Relaxed structures from a DFT study of one Kr atom in porous organosilicate glass (SiCOH) with two methyl groups to three Si (modelled as Si27C18O45H54)

They can include metastable forms, forms that only their symmetry keeps from distorting, and reference structures, such as a clean host or a free molecule. Many lattices were held, and may come from another functional. Learned potentials proposed many of the starting structures, and made any amorphous part.

A cell of the film with one added Kr (18 C, 54 H, 1 Kr, 45 O and 27 Si atoms), relaxed in r2SCAN+rVV10:
145
Lattice="12.8993 0.5674 -0.1927 0.5635 13.8189 0.6323 -0.2116 0.6282 13.1266" pbc="T T T"
H 8.183 2.693 0.029
O 0.848 2.887 0.462
H 3.883 0.427 0.625
O 10.182 6.665 0.579
C 7.631 2.079 0.747
O 1.096 12.28 0.812
Si 8.182 14.146 0.831
H 6.624 2.49 0.857
O 7.04 10.663 1.02
O 9.654 13.478 1.043
O 1.979 6.07 1.248
O 0.811 0.595 1.733
H 8.141 2.166 1.712
O 11.003 11.309 1.66
O 7.099 13.257 1.663
H 4.329 11.794 1.794
Si 0.521 2.17 1.865
O 12.423 6.643 1.979
O 11.871 3.03 2.077
Si 10.797 6.605 2.086
Si 10.653 12.829 2.132
Si 6.743 11.751 2.188
O 12.018 13.678 2.197
H 0.979 8.814 2.309
Si 0.734 12.92 2.262
Si 1.071 6.395 2.559
O 10.391 5.156 2.732
C 4.975 11.669 2.67
H 10.51 8.94 2.792
O 1.472 2.789 3.029
H 9.042 7.999 3.083
C 10.135 7.967 3.123
C 1.278 8.131 3.111
H 4.745 10.701 3.124
Si 11.197 3.881 3.293
H 2.316 8.345 3.381
O 7.725 11.4 3.442
H 2.414 11.557 3.422
H 4.732 12.451 3.397
H 0.787 10.902 3.627
C 1.37 11.828 3.593
O 9.968 12.813 3.593
H 7.248 2.823 3.689
O 1.533 5.364 3.736
H 0.653 8.339 3.985
H 5.639 2.199 4.096
O 10.178 2.943 4.113
Si 1.137 3.872 4.204
H 10.43 7.823 4.168
O 12.422 4.358 4.27
Si 8.695 12.232 4.45
C 6.624 2.448 4.505
H 12.585 1.141 4.623
H 1.294 12.31 4.571
H 11.873 13.785 4.87
O 7.835 13.491 5.015
H 2.375 0.493 5.121
H 6.489 3.267 5.221
Si 7.388 0.99 5.327
Si 10.385 1.919 5.378
H 9.873 10.305 5.396
O 1.942 3.514 5.542
C 12.237 14.481 5.63
O 8.961 1.219 5.662
C 9.327 11.163 5.8
H 3.896 1.031 5.858
C 2.836 0.84 6.053
H 8.512 10.788 6.426
H 10.01 11.732 6.44
Kr 5.325 11.453 6.516
H 12.515 13.917 6.526
O 6.645 0.688 6.741
Si 1.996 2.347 6.688
O 10.771 2.798 6.685
H 12.252 5.494 6.799
O 0.472 1.986 7.114
H 3.338 13.848 7.418
Si 12.044 3.198 7.607
C 12.176 5.025 7.784
H 8.016 3.298 7.906
O 2.756 2.989 7.968
Si 6.587 1.313 8.24
H 11.297 5.439 8.289
O 5.185 2.112 8.397
H 11.929 12.376 8.468
H 8.951 1.955 8.561
C 7.981 2.458 8.607
H 0.16 4.73 8.564
O 11.814 2.462 9.043
Si 3.824 2.607 9.126
H 10.301 12.339 9.177
C 11.328 12.686 9.329
H 11.321 13.781 9.358
H 4.47 4.928 9.545
H 7.854 2.861 9.618
O 7.169 13.869 9.9
O 3.22 1.373 10.004
C 4.14 4.091 10.167
H 9.506 5.833 10.245
Si 12.044 2.639 10.634
H 3.232 4.4 10.696
O 12.274 10.38 10.749
H 4.921 3.899 10.911
H 8.456 7.073 10.947
Si 12.029 11.997 10.875
O -0.03 3.469 11.047
H 3.609 7.322 11.134
H 7.37 9.117 11.122
H 9.781 3.424 11.183
C 9.133 6.248 11.186
O 0.079 0.882 11.392
H 9.923 1.667 11.362
O 0.554 12.119 11.44
Si 6.938 13.507 11.447
C 10.437 2.62 11.529
O 11.303 8.047 11.523
H 8.549 5.474 11.694
O 7.619 12.078 11.741
O 5.364 13.411 11.803
Si 12.293 9.262 11.923
H 5.821 9.516 11.872
O 1.223 5.558 12.038
Si 4.022 14.312 11.985
C 6.883 9.35 12.074
O 11.004 12.221 12.141
Si 10.517 6.816 12.25
C 3.552 7.188 12.218
O 2.811 13.242 12.156
Si 0.127 4.415 12.346
O 0.89 8.162 12.361
Si 1.216 13.244 12.387
O 7.614 14.671 12.369
O 11.587 5.618 12.514
H 4.199 6.349 12.492
H 10.578 2.733 12.611
H 4.444 2.27 12.728
H 3.945 8.09 12.696
H 6.982 8.484 12.734
C 3.575 1.609 12.813
Si 1.829 6.892 12.762
Si 7.634 10.851 12.81
H 2.682 2.24 12.88
O 9.189 10.569 13.19
O 11.749 9.979 13.292
Si 10.664 11.192 13.356

A cell of the film with one added Kr (18 C, 54 H, 1 Kr, 45 O and 27 Si atoms), relaxed in r2SCAN+rVV10:
145
Lattice="12.5733 0.129 0.0919 0.1428 13.7754 0.4231 0.101 0.4051 12.913" pbc="T T T"
Si 7.804 1.087 0.337
C 9.565 1.594 0.345
O 2.62 4.58 0.313
O 0.172 2.26 0.523
H 9.801 5.597 0.633
Si 1.867 5.93 0.774
O 0.485 8.833 0.769
O 6.879 2.297 0.924
O 0.278 5.608 0.974
Si 5.322 2.53 1.316
H 10.328 4.057 1.333
O 2.859 10.628 1.306
O 6.181 11.428 1.347
H 9.922 1.778 1.363
Si 11.524 8.747 1.353
C 10.14 5.112 1.554
O 2.232 1.159 1.673
Si 10.109 11.383 1.746
O 7.732 13.56 1.695
Si 0.748 1.734 1.931
H 5.502 4.892 1.979
O 4.812 1.162 2.058
O 10.98 10.065 2.087
Si 11.665 5.926 2.169
H 3.646 6.857 2.204
H 9.33 5.169 2.287
C 2.588 6.604 2.329
O 8.617 11.172 2.314
Si 7.29 12.134 2.314
C 5.144 3.968 2.447
O 11.427 7.524 2.398
O 10.813 12.655 2.427
Si 3.428 0.497 2.541
O 12.408 0.7 2.649
H 2.052 7.518 2.611
H 4.09 4.108 2.704
O 3.647 12.684 2.737
Si 3.009 11.19 2.812
O 0.813 2.958 2.989
H 8.071 2.834 3.061
H 2.5 5.893 3.156
H 5.034 9.904 3.338
H 5.705 3.813 3.371
O 1.516 11.274 3.463
O 12.151 5.341 3.614
Si 11.41 13.499 3.652
C 4.061 10.058 3.811
O 10.076 0.584 3.901
H 3.572 9.083 3.91
O 3.173 0.808 4.108
C 8.142 2.643 4.136
O 10.949 3.068 4.096
Si 12.377 3.822 4.115
C 6.753 12.324 4.06
H 5.83 12.895 4.16
H 7.366 1.913 4.394
Si 9.804 2.027 4.599
H 6.625 11.355 4.55
H 7.551 12.861 4.588
H 7.92 3.576 4.665
H 4.225 10.456 4.818
O 12.054 12.538 4.778
Si 0.891 11.627 4.926
Si 2.562 0.243 5.51
O 0.443 3.701 5.503
H 12.498 9.563 5.487
O 1.948 12.604 5.691
C 0.589 10.121 5.929
O 1.464 1.314 6.035
H 1.524 9.593 6.142
O 9.929 1.857 6.204
H 4.906 13.223 6.62
Si 0.869 2.666 6.697
H 4.364 0.949 7.038
H 12.693 10.503 6.977
H 10.275 4.832 7.06
H 9.072 13.011 7.111
C 4.095 13.772 7.111
H 3.031 3.678 7.26
O 12.107 2.401 7.623
Si 10.477 2.456 7.614
H 10.736 12.698 7.598
C 2.098 3.476 7.798
H 8.804 4.239 7.854
C 9.897 4.185 7.859
C 9.698 12.683 7.946
H 3.783 13.195 7.983
H 1.719 4.433 8.171
H 9.435 11.648 8.189
H 2.334 2.851 8.666
O 9.931 1.478 8.782
H 10.248 4.591 8.813
H 0.417 13.616 9.081
H 10.538 7.979 9.219
H 1.583 12.276 9.157
H 2.13 13.955 9.328
Si 9.461 13.759 9.419
C 1.325 13.254 9.575
H 5.047 1.542 9.708
O 7.88 13.886 9.775
H 12.514 3.67 9.899
H 4.505 4.253 9.96
H 4.744 13.601 10.044
C 5.07 0.589 10.248
H 3.228 5.463 10.192
C 10.28 7.828 10.272
H 9.194 7.92 10.374
H 10.563 6.808 10.547
C 4.032 4.915 10.693
O 10.248 13.157 10.709
H 11.136 3.12 10.856
C 12.126 3.581 10.917
O 10.715 10.564 10.931
H 4.779 5.646 11.02
O 0.195 8.749 11.128
Si 6.937 13.893 11.102
H 4.461 0.7 11.152
Kr 7.885 4.817 11.153
H 12.02 4.587 11.341
Si 11.14 9.042 11.338
Si 1.093 13.182 11.399
O 0.593 0.876 11.542
H 6.946 9.332 11.481
O 2.233 2.929 11.634
Si 10.881 12.019 11.637
O 7.419 1.181 11.735
O 7.001 12.402 11.757
Si 0.692 2.457 11.869
O 2.411 9.992 11.892
O 12.455 12.293 11.886
Si 3.376 3.973 12.129
O 2.43 12.628 12.145
O 4.679 11.281 12.232
Si 1.337 8.857 12.28
O 2.091 7.434 12.474
C 7.018 9.676 12.518
Si 3.123 11.252 12.633
H 9.81 2.915 12.681
Si 6.235 11.329 12.702
H 10.298 1.218 12.823
H 8.076 9.711 12.796
O 4.569 3.153 12.862
O 10.753 8.822 12.923
O 10.124 12.021 13.063
H 6.526 8.934 13.155

A cell of the film with one added Kr (18 C, 54 H, 1 Kr, 45 O and 27 Si atoms), relaxed in r2SCAN+rVV10:
145
Lattice="12.5733 0.129 0.0919 0.1428 13.7754 0.4231 0.101 0.4051 12.913" pbc="T T T"
Si 7.788 1.083 0.331
C 9.548 1.594 0.32
O 2.655 4.605 0.288
O 0.183 2.276 0.528
H 9.823 5.563 0.641
Si 1.899 5.947 0.766
O 0.47 8.834 0.774
O 6.874 2.293 0.935
O 0.315 5.614 0.984
H 9.922 1.773 1.332
Si 5.318 2.525 1.334
H 10.419 4.027 1.295
O 2.848 10.633 1.314
O 6.175 11.412 1.341
Si 11.511 8.735 1.361
C 10.19 5.066 1.546
O 2.233 1.147 1.676
O 7.721 13.549 1.683
Si 10.098 11.369 1.759
Si 0.752 1.73 1.933
H 5.486 4.896 1.97
O 4.812 1.161 2.086
O 10.958 10.046 2.105
Si 11.693 5.913 2.171
H 3.689 6.868 2.188
H 9.385 5.071 2.286
C 2.63 6.623 2.316
O 8.605 11.166 2.326
Si 7.278 12.127 2.309
O 11.425 7.507 2.399
O 10.807 12.64 2.436
C 5.146 3.974 2.453
Si 3.425 0.492 2.556
O 12.399 0.696 2.632
H 2.099 7.54 2.594
H 4.095 4.107 2.728
Si 3.007 11.185 2.823
O 3.649 12.679 2.754
Kr 7.739 7.818 2.911
O 0.823 2.943 3.002
H 8.079 2.84 3.062
H 2.539 5.916 3.146
H 5.035 9.901 3.33
H 5.725 3.834 3.369
O 1.517 11.269 3.48
O 12.177 5.335 3.62
Si 11.407 13.499 3.649
C 4.064 10.047 3.809
O 10.075 0.59 3.893
H 3.58 9.069 3.902
O 3.155 0.806 4.119
C 8.151 2.658 4.138
O 10.961 3.068 4.11
Si 12.392 3.816 4.125
C 6.741 12.32 4.055
H 5.819 12.893 4.159
H 7.37 1.938 4.405
H 6.612 11.351 4.544
Si 9.809 2.03 4.601
H 7.541 12.854 4.582
H 7.941 3.598 4.659
H 4.232 10.437 4.818
O 12.056 12.549 4.783
Si 0.885 11.628 4.939
Si 2.556 0.24 5.525
O 0.458 3.699 5.513
H 12.474 9.572 5.501
O 1.943 12.599 5.709
C 0.569 10.126 5.943
O 1.46 1.308 6.059
O 9.929 1.848 6.205
H 1.5 9.592 6.159
H 4.905 13.221 6.621
Si 0.869 2.666 6.713
H 4.366 0.943 7.046
H 12.673 10.514 6.989
H 10.238 4.833 7.093
H 9.063 12.988 7.121
C 4.096 13.768 7.117
H 3.029 3.673 7.285
Si 10.468 2.447 7.619
O 12.098 2.411 7.632
H 10.724 12.673 7.617
C 2.095 3.472 7.819
H 8.769 4.202 7.861
C 9.863 4.166 7.877
C 9.684 12.663 7.961
H 3.788 13.187 7.989
H 1.716 4.429 8.192
H 9.417 11.63 8.209
H 2.327 2.846 8.688
O 9.931 1.461 8.782
H 10.198 4.561 8.841
H 0.416 13.608 9.081
H 10.516 7.987 9.228
H 1.584 12.271 9.178
H 2.126 13.953 9.339
Si 9.446 13.75 9.425
C 1.321 13.253 9.586
H 5.023 1.535 9.686
O 7.864 13.892 9.772
H 12.51 3.689 9.904
H 4.511 4.169 9.947
H 4.725 13.592 10.041
C 5.048 0.589 10.236
H 3.336 5.473 10.191
C 10.26 7.83 10.28
H 9.175 7.923 10.385
H 10.544 6.808 10.549
C 4.099 4.865 10.684
O 10.218 13.152 10.725
H 11.133 3.16 10.876
C 12.129 3.61 10.926
O 10.708 10.564 10.942
H 4.905 5.533 11.004
H 4.44 0.708 11.139
O 0.179 8.745 11.137
Si 6.916 13.901 11.096
H 12.041 4.62 11.345
Si 11.125 9.04 11.347
H 6.931 9.377 11.415
Si 1.077 13.198 11.408
O 0.578 0.898 11.536
O 2.233 2.943 11.63
Si 10.865 12.019 11.649
O 7.389 1.19 11.731
O 6.983 12.412 11.754
Si 0.692 2.476 11.871
O 2.383 10.018 11.895
O 12.436 12.312 11.896
Si 3.395 3.967 12.126
O 4.656 11.302 12.231
O 2.408 12.65 12.169
Si 1.325 8.869 12.284
O 2.099 7.457 12.47
C 6.985 9.68 12.466
Si 3.102 11.27 12.641
H 9.772 2.923 12.661
Si 6.216 11.334 12.69
H 10.278 1.228 12.777
H 8.038 9.692 12.768
O 4.557 3.127 12.884
O 10.737 8.814 12.932
H 6.471 8.921 13.064
O 10.112 12.006 13.076

A cell of the film with one added Kr (18 C, 54 H, 1 Kr, 45 O and 27 Si atoms), relaxed in r2SCAN+rVV10:
145
Lattice="12.5733 0.129 0.0919 0.1428 13.7754 0.4231 0.101 0.4051 12.913" pbc="T T T"
Si 7.792 1.095 0.333
C 9.552 1.605 0.319
O 2.633 4.594 0.283
O 0.172 2.244 0.531
H 9.809 5.564 0.615
Si 1.871 5.934 0.754
O 0.468 8.833 0.759
O 6.872 2.306 0.927
O 0.286 5.6 0.959
H 9.928 1.774 1.332
Si 5.313 2.521 1.323
H 10.346 4.031 1.325
Si 11.508 8.733 1.34
O 2.853 10.631 1.313
O 6.162 11.453 1.347
C 10.152 5.085 1.539
O 2.233 1.137 1.678
Si 10.097 11.372 1.748
O 7.734 13.571 1.7
Si 0.749 1.713 1.937
H 5.466 4.882 2
O 4.815 1.146 2.06
O 10.953 10.044 2.081
Si 11.671 5.91 2.152
H 3.651 6.857 2.189
H 9.341 5.141 2.273
C 2.592 6.608 2.31
O 8.598 11.171 2.3
Si 7.28 12.146 2.313
O 11.421 7.507 2.381
O 10.805 12.63 2.45
C 5.119 3.952 2.461
Si 3.431 0.487 2.551
H 2.057 7.522 2.59
O 12.408 0.677 2.654
H 4.063 4.078 2.72
Si 3.012 11.178 2.824
O 3.652 12.672 2.765
O 0.816 2.936 2.995
H 8.069 2.81 3.054
H 2.499 5.896 3.136
H 5.037 9.882 3.327
H 5.682 3.796 3.385
O 1.523 11.259 3.483
O 12.158 5.327 3.598
Si 11.412 13.48 3.666
C 4.068 10.037 3.808
O 10.083 0.571 3.916
H 3.577 9.063 3.909
O 3.178 0.818 4.114
C 8.14 2.625 4.13
O 10.947 3.06 4.091
Si 12.377 3.811 4.11
C 6.753 12.331 4.063
H 5.852 12.937 4.173
H 7.368 1.893 4.391
H 6.586 11.36 4.536
Si 9.804 2.02 4.6
H 7.571 12.827 4.6
H 7.914 3.56 4.653
H 4.242 10.431 4.815
O 12.059 12.521 4.793
Si 0.902 11.624 4.945
Kr 9.478 9.763 5.387
Si 2.568 0.255 5.517
O 0.436 3.703 5.5
H 12.61 9.516 5.518
O 1.952 12.618 5.695
O 1.472 1.325 6.045
C 0.636 10.124 5.968
O 9.925 1.865 6.206
H 1.592 9.659 6.23
H 4.913 13.234 6.622
Si 0.866 2.676 6.7
H 4.372 0.957 7.044
H 12.688 10.497 6.992
H 10.265 4.846 7.099
H 9.055 12.996 7.12
C 4.103 13.781 7.115
H 3.02 3.703 7.267
O 12.103 2.407 7.625
Si 10.474 2.457 7.618
H 10.719 12.676 7.603
C 2.087 3.496 7.802
H 8.79 4.227 7.865
C 9.884 4.181 7.882
C 9.682 12.672 7.956
H 3.793 13.201 7.987
H 1.701 4.451 8.174
H 9.412 11.641 8.209
H 2.324 2.873 8.672
O 9.932 1.473 8.781
H 10.223 4.57 8.846
H 0.433 13.603 9.07
H 10.524 8.018 9.19
H 1.611 12.274 9.164
H 2.141 13.959 9.336
Si 9.453 13.759 9.422
C 1.339 13.252 9.576
H 5.029 1.529 9.688
O 7.873 13.894 9.778
H 12.511 3.673 9.909
H 4.482 4.168 9.936
H 4.733 13.585 10.042
C 5.055 0.582 10.238
H 3.3 5.465 10.184
C 10.273 7.844 10.241
H 9.188 7.928 10.35
H 10.565 6.82 10.494
C 4.07 4.862 10.674
O 10.237 13.161 10.716
H 11.13 3.143 10.873
C 12.126 3.592 10.929
O 10.701 10.568 10.93
H 4.873 5.537 10.988
H 4.446 0.7 11.14
O 0.186 8.757 11.116
Si 6.922 13.896 11.1
Si 11.13 9.045 11.324
H 12.037 4.6 11.35
Si 1.089 13.184 11.397
O 0.577 0.878 11.532
H 6.943 9.337 11.503
O 2.227 2.924 11.635
Si 10.875 12.022 11.637
O 7.391 1.184 11.738
O 6.99 12.404 11.754
Si 0.686 2.455 11.874
O 2.397 10.005 11.893
O 12.451 12.292 11.876
Si 3.381 3.96 12.12
O 4.668 11.285 12.235
O 2.42 12.638 12.159
Si 1.326 8.865 12.271
O 2.084 7.445 12.458
C 7.013 9.688 12.538
Si 3.112 11.259 12.64
H 9.781 2.935 12.665
Si 6.224 11.34 12.707
H 10.277 1.237 12.772
H 8.071 9.734 12.814
O 4.555 3.135 12.873
O 10.742 8.808 12.906
O 10.127 12.024 13.067
H 6.527 8.948 13.181

A cell of the film with one added Kr (18 C, 54 H, 1 Kr, 45 O and 27 Si atoms), relaxed in r2SCAN+rVV10:
145
Lattice="12.5733 0.129 0.0919 0.1428 13.7754 0.4231 0.101 0.4051 12.913" pbc="T T T"
Si 7.793 1.093 0.317
C 9.551 1.608 0.308
O 2.628 4.583 0.295
O 0.174 2.266 0.522
H 9.801 5.56 0.629
Si 1.866 5.926 0.762
O 0.479 8.83 0.761
O 6.868 2.302 0.905
O 0.279 5.597 0.968
H 9.923 1.783 1.322
Si 5.312 2.522 1.307
Si 11.516 8.742 1.341
O 2.864 10.619 1.32
H 10.325 4.036 1.363
O 6.178 11.437 1.359
C 10.14 5.095 1.56
O 2.236 1.162 1.67
Si 10.114 11.384 1.738
O 7.733 13.57 1.685
Si 0.752 1.737 1.929
H 5.447 4.895 1.939
O 4.816 1.155 2.061
O 10.973 10.059 2.078
Si 11.665 5.918 2.161
H 3.642 6.864 2.192
H 9.332 5.17 2.294
C 2.586 6.605 2.316
O 8.62 11.184 2.307
Si 7.294 12.147 2.314
C 5.129 3.968 2.428
O 11.418 7.516 2.381
O 10.825 12.651 2.42
Si 3.427 0.498 2.543
O 12.413 0.7 2.644
H 2.044 7.514 2.6
H 4.08 4.084 2.717
O 3.64 12.684 2.745
Si 3.012 11.186 2.826
H 8.076 2.825 3.033
O 0.816 2.958 2.99
H 2.502 5.891 3.142
H 5.723 3.838 3.336
H 5.049 9.917 3.352
O 1.522 11.259 3.483
O 12.153 5.341 3.609
Si 11.417 13.499 3.645
C 4.075 10.065 3.826
O 10.078 0.583 3.887
H 3.595 9.087 3.931
O 3.169 0.819 4.107
C 8.142 2.642 4.11
O 10.95 3.068 4.091
Si 12.377 3.823 4.112
C 6.766 12.34 4.063
H 5.835 12.899 4.165
H 7.363 1.916 4.37
Si 9.801 2.026 4.584
H 7.92 3.58 4.63
H 6.653 11.371 4.557
H 7.558 12.89 4.585
H 4.239 10.469 4.831
O 12.059 12.543 4.777
Si 0.894 11.633 4.94
Si 2.563 0.257 5.512
O 0.437 3.707 5.503
H 12.499 9.576 5.539
O 1.951 12.616 5.696
O 1.465 1.325 6.04
C 0.588 10.145 5.968
O 9.912 1.856 6.19
H 1.523 9.623 6.195
H 4.916 13.253 6.611
Si 0.857 2.672 6.699
H 4.363 0.97 7.038
H 12.689 10.546 7.01
H 10.252 4.835 7.075
H 9.034 12.956 7.122
C 4.101 13.792 7.108
H 3.007 3.692 7.286
Si 10.459 2.45 7.603
O 12.088 2.397 7.612
H 10.723 12.713 7.566
C 2.071 3.486 7.814
H 8.779 4.225 7.854
C 9.873 4.175 7.863
C 9.695 12.662 7.943
H 3.798 13.207 7.978
H 1.684 4.44 8.186
H 9.479 11.621 8.204
Kr 6.167 10.829 8.613
H 2.301 2.86 8.683
O 9.913 1.468 8.765
H 10.22 4.568 8.824
H 0.461 13.625 9.082
H 10.562 7.976 9.202
H 1.64 12.296 9.166
Si 9.457 13.746 9.411
H 2.167 13.978 9.361
C 1.365 13.268 9.588
H 5.029 1.497 9.684
O 7.877 13.86 9.773
H 12.502 3.645 9.891
H 4.48 4.195 9.937
H 4.745 13.55 10.034
C 5.061 0.549 10.232
H 3.292 5.485 10.195
C 10.281 7.837 10.25
H 9.195 7.948 10.331
H 10.543 6.814 10.538
C 4.064 4.881 10.681
O 10.257 13.162 10.702
H 11.126 3.072 10.838
C 12.107 3.551 10.906
O 10.713 10.568 10.92
H 4.864 5.556 11.003
H 4.449 0.661 11.134
O 0.195 8.756 11.118
Si 6.931 13.875 11.097
H 11.982 4.557 11.326
Si 11.139 9.047 11.324
Si 1.107 13.179 11.407
H 6.984 9.332 11.511
O 0.597 0.866 11.56
O 2.218 2.937 11.615
Si 10.888 12.021 11.628
O 7.399 1.179 11.72
O 7.007 12.392 11.769
Si 0.684 2.451 11.867
O 2.415 9.989 11.899
O 12.464 12.287 11.872
Si 3.373 3.963 12.117
O 4.684 11.269 12.245
O 2.437 12.621 12.162
Si 1.334 8.856 12.274
O 2.081 7.43 12.461
C 7.035 9.676 12.549
Si 3.128 11.244 12.647
H 9.779 2.937 12.651
Si 6.24 11.324 12.718
H 10.281 1.24 12.767
H 8.088 9.721 12.845
O 4.546 3.123 12.86
O 10.749 8.82 12.907
O 10.133 12.024 13.055
H 6.539 8.929 13.178

A cell of the film with one added Kr (18 C, 54 H, 1 Kr, 45 O and 27 Si atoms), relaxed in r2SCAN+rVV10:
145
Lattice="12.5733 0.129 0.0919 0.1428 13.7754 0.4231 0.101 0.4051 12.913" pbc="T T T"
Si 7.782 1.1 0.333
C 9.539 1.621 0.299
O 2.648 4.613 0.274
O 0.18 2.269 0.484
H 9.83 5.578 0.659
Si 1.89 5.953 0.753
O 0.47 8.857 0.754
O 6.868 2.3 0.959
O 0.307 5.618 0.977
H 9.925 1.792 1.308
Si 5.308 2.524 1.341
O 2.834 10.64 1.27
O 6.158 11.453 1.318
H 10.374 4.048 1.367
Si 11.517 8.755 1.36
O 2.218 1.142 1.648
C 10.18 5.102 1.582
O 7.741 13.559 1.679
Si 10.078 11.375 1.759
Si 0.739 1.734 1.895
H 5.461 4.885 2.023
O 4.794 1.152 2.074
O 10.96 10.065 2.104
Si 11.703 5.932 2.181
H 3.676 6.894 2.169
H 9.375 5.159 2.321
C 2.622 6.632 2.301
O 8.582 11.16 2.318
Si 7.267 12.142 2.297
O 11.452 7.529 2.405
O 10.768 12.655 2.437
Si 3.403 0.484 2.533
C 5.113 3.954 2.48
O 12.376 0.709 2.596
H 2.08 7.54 2.585
H 4.057 4.08 2.737
O 3.632 12.672 2.727
Si 2.977 11.185 2.782
O 0.813 2.954 2.957
H 8.092 2.89 3.081
H 2.546 5.922 3.13
H 4.99 9.881 3.309
H 5.673 3.796 3.406
O 1.48 11.278 3.421
O 12.202 5.35 3.625
Si 11.39 13.519 3.635
C 4.015 10.038 3.779
O 10.071 0.62 3.888
H 3.521 9.065 3.871
C 6.72 12.343 4.039
O 3.12 0.791 4.096
O 10.982 3.09 4.138
Si 12.42 3.826 4.116
H 5.842 12.982 4.136
C 8.166 2.698 4.155
H 7.385 1.977 4.417
H 6.512 11.381 4.513
Si 9.82 2.054 4.611
H 7.549 12.812 4.584
H 7.959 3.634 4.686
H 4.177 10.43 4.788
O 12.047 12.569 4.764
Si 0.861 11.615 4.892
H 12.422 9.561 5.397
Si 2.523 0.206 5.496
O 0.529 3.692 5.486
O 1.943 12.549 5.675
C 0.526 10.092 5.858
O 1.394 1.246 6.021
H 1.45 9.541 6.058
O 9.938 1.849 6.213
H 4.875 13.213 6.598
Si 0.89 2.637 6.685
H 12.633 10.457 6.912
H 4.328 0.938 7.013
H 10.132 4.824 7.053
H 9.064 13.022 7.121
C 4.063 13.757 7.093
H 3.111 3.523 7.225
Si 10.479 2.463 7.62
O 12.109 2.465 7.618
Kr 0.157 6.683 7.6
H 10.709 12.652 7.631
C 2.185 3.343 7.783
H 8.739 4.163 7.932
C 9.833 4.167 7.878
C 9.666 12.676 7.966
H 3.762 13.179 7.969
H 1.87 4.296 8.217
H 9.363 11.653 8.211
H 2.414 2.663 8.611
O 9.973 1.465 8.788
H 10.216 4.604 8.806
H 0.348 13.56 9.055
H 10.352 8.058 9.242
H 1.497 12.206 9.155
H 2.069 13.882 9.256
Si 9.45 13.771 9.428
C 1.261 13.203 9.544
H 5.022 1.565 9.656
O 7.87 13.945 9.773
H 12.535 3.722 9.865
H 4.527 4.187 9.943
H 4.726 13.621 10.006
C 5.043 0.618 10.206
H 3.348 5.49 10.185
C 10.198 7.851 10.305
H 10.531 6.827 10.502
H 9.125 7.908 10.511
C 4.112 4.882 10.68
O 10.204 13.158 10.731
H 11.154 3.226 10.849
C 12.162 3.65 10.89
O 10.707 10.574 10.944
H 4.915 5.552 11.002
H 4.425 0.736 11.103
Si 6.906 13.932 11.085
O 12.734 8.865 11.215
H 12.103 4.659 11.314
Si 11.108 9.046 11.35
H 6.933 9.369 11.446
Si 1.063 13.197 11.373
O 0.592 0.915 11.468
O 2.253 2.948 11.612
O 7.358 1.212 11.741
Si 10.855 12.028 11.655
O 6.969 12.434 11.725
Si 0.706 2.488 11.829
O 2.372 10.019 11.855
O 12.421 12.333 11.913
Si 3.403 3.979 12.116
O 2.406 12.652 12.115
O 4.653 11.298 12.202
Si 1.315 8.874 12.262
O 2.088 7.464 12.458
C 7.002 9.71 12.484
H 9.754 2.954 12.645
Si 3.095 11.272 12.598
H 10.266 1.259 12.743
Si 6.21 11.358 12.672
H 8.061 9.753 12.762
O 4.563 3.145 12.884
O 10.735 8.826 12.938
H 6.516 8.963 13.119
O 10.093 12.007 13.076
